Relaxed surfaces of Ti7W6O30 (P3)

Miller indices refer to the conventional cell with roughly a = 5.2 Å, c = 23.5 Å. A slab's termination, or an adsorbate's site, needn't be the most stable one. Unless it was free, the lattice is the bulk crystal's, which may come from another functional.

A (10-13) slab with CO added as an adsorbate (CO61Ti14W12), relaxed in RPBE with the first 63 atoms held:
88
Lattice="5.2922 0 0 2.6461 27.1724 0 0 0 25.128" pbc="T T F"
O 2.449 7.81 5.472
O 4.817 19.772 6.812
W 2.781 7.475 7.125
O 2.893 5.676 7.38
O 4.215 8.511 7.695
O 4.214 2.965 7.843
O 3.105 0.31 8.024
O 7.635 24.297 8.059
O 1.491 8.237 8.187
O 6.295 21.569 8.427
Ti 2.76 3.947 8.479
O 6.412 16.209 8.513
O 6.82 18.777 8.503
W 5.228 19.857 8.478
Ti 2.543 22.655 8.647
O 1.45 13.587 8.893
O 1.748 2.184 9.147
W 2.565 17.233 9.07
O 4.142 18.373 9.125
O 3.849 21.182 9.058
O 1.1 4.7 9.275
W 5.292 8.807 9.334
Ti 5.292 14.769 9.289
Ti 5.292 2.838 9.374
O 4.193 12.934 9.409
O 3.565 15.483 9.54
O 3.768 26.531 9.508
O 4.086 23.657 9.617
W 2.646 0.359 9.691
O 3.853 4.402 9.783
Ti 2.646 25.013 9.985
O 5.031 7.041 10.073
Ti 5.292 22.375 10.208
O 6.899 23.306 10.215
O 6.356 26.128 10.196
O 4.301 1.52 10.278
Ti 2.646 13.433 10.276
O 3.835 9.539 10.387
O 5.677 20.254 10.639
O 1.195 9.309 10.779
O 2.277 17.386 10.808
W 5.292 5.402 10.878
O 6.031 14.616 11.017
O 2.302 11.88 11.205
O 0.34 3.438 11.426
O 1.889 0.733 11.62
W 2.646 9.895 11.743
O 1.45 5.999 11.849
O 3.106 25.145 11.872
O 4.892 22.249 12.017
O 4.103 5.77 12.24
Ti 5.292 1.873 12.35
O 3.635 13.811 12.389
O 3.704 19.2 12.435
O 4.166 16.377 12.527
Ti 5.292 20.217 12.485
O 2.909 8.267 12.555
W 2.646 17.5 12.662
O 4.09 10.916 12.847
W 5.292 14.895 12.905
O 6.495 18.863 13.011
O 6.788 16.054 13.078
O 7.04 27.037 13.1
O 3.722 2.296 13.167
W 2.678 6.57 13.205
Ti 2.523 0.874 13.293
Ti 2.7 12.458 13.289
O 1.598 10.669 13.397
O 6.182 13.173 13.627
W 2.715 25.486 13.559
O 6.691 21.262 13.726
O 1.113 1.928 13.804
Ti 5.251 22.803 13.806
Ti 2.747 19.948 14.009
O 6.627 24.325 14.061
Ti 5.21 11.306 14.156
O 4.229 21.028 14.241
O 3.926 23.845 14.191
O 4.117 26.443 14.258
O 1.173 7.167 14.383
O 2.969 18.16 14.541
O 3.767 12.395 14.794
O 3.733 6.835 14.893
C 4.825 15.185 14.94
O 5.049 9.662 15.265
W 5.174 7.838 15.473
O 4.678 15.37 16.068
O 5.525 7.457 17.114

A (10-13) slab with CO added as an adsorbate (CO61Ti14W12), relaxed in RPBE with the first 63 atoms held:
88
Lattice="5.2922 0 0 2.6461 27.1724 0 0 0 25.128" pbc="T T F"
O 2.449 7.81 5.472
O 4.817 19.772 6.812
W 2.781 7.475 7.125
O 2.893 5.676 7.38
O 4.215 8.511 7.695
O 4.214 2.965 7.843
O 3.105 0.31 8.024
O 7.635 24.297 8.059
O 1.491 8.237 8.187
O 6.295 21.569 8.427
Ti 2.76 3.947 8.479
O 6.412 16.209 8.513
O 6.82 18.777 8.503
W 5.228 19.857 8.478
Ti 2.543 22.655 8.647
O 1.45 13.587 8.893
O 1.748 2.184 9.147
W 2.565 17.233 9.07
O 4.142 18.373 9.125
O 3.849 21.182 9.058
O 1.1 4.7 9.275
W 5.292 8.807 9.334
Ti 5.292 14.769 9.289
Ti 5.292 2.838 9.374
O 4.193 12.934 9.409
O 3.565 15.483 9.54
O 3.768 26.531 9.508
O 4.086 23.657 9.617
W 2.646 0.359 9.691
O 3.853 4.402 9.783
Ti 2.646 25.013 9.985
O 5.031 7.041 10.073
Ti 5.292 22.375 10.208
O 6.899 23.306 10.215
O 6.356 26.128 10.196
O 4.301 1.52 10.278
Ti 2.646 13.433 10.276
O 3.835 9.539 10.387
O 5.677 20.254 10.639
O 1.195 9.309 10.779
O 2.277 17.386 10.808
W 5.292 5.402 10.878
O 6.031 14.616 11.017
O 2.302 11.88 11.205
O 0.34 3.438 11.426
O 1.889 0.733 11.62
W 2.646 9.895 11.743
O 1.45 5.999 11.849
O 3.106 25.145 11.872
O 4.892 22.249 12.017
O 4.103 5.77 12.24
Ti 5.292 1.873 12.35
O 3.635 13.811 12.389
O 3.704 19.2 12.435
O 4.166 16.377 12.527
Ti 5.292 20.217 12.485
O 2.909 8.267 12.555
W 2.646 17.5 12.662
O 4.09 10.916 12.847
W 5.292 14.895 12.905
O 6.495 18.863 13.011
O 6.788 16.054 13.078
O 7.04 27.037 13.1
O 3.714 2.281 13.159
Ti 2.524 0.861 13.29
W 2.661 6.485 13.283
Ti 2.666 12.48 13.321
O 1.566 10.774 13.404
W 2.708 25.482 13.558
O 6.695 21.258 13.734
O 1.097 1.889 13.808
O 6.15 13.323 13.755
Ti 5.249 22.805 13.806
Ti 2.745 19.945 14.005
O 6.615 24.321 14.056
Ti 5.176 11.339 14.183
O 4.229 21.018 14.241
O 3.913 23.832 14.192
O 4.112 26.424 14.261
O 1.163 7.377 14.352
C 2.374 4.787 14.477
O 2.968 18.134 14.531
O 3.728 12.478 14.789
O 3.743 7.077 14.929
O 2.261 4.067 15.369
O 5.06 9.852 15.371
W 5.207 7.995 15.489
O 5.596 7.558 17.11
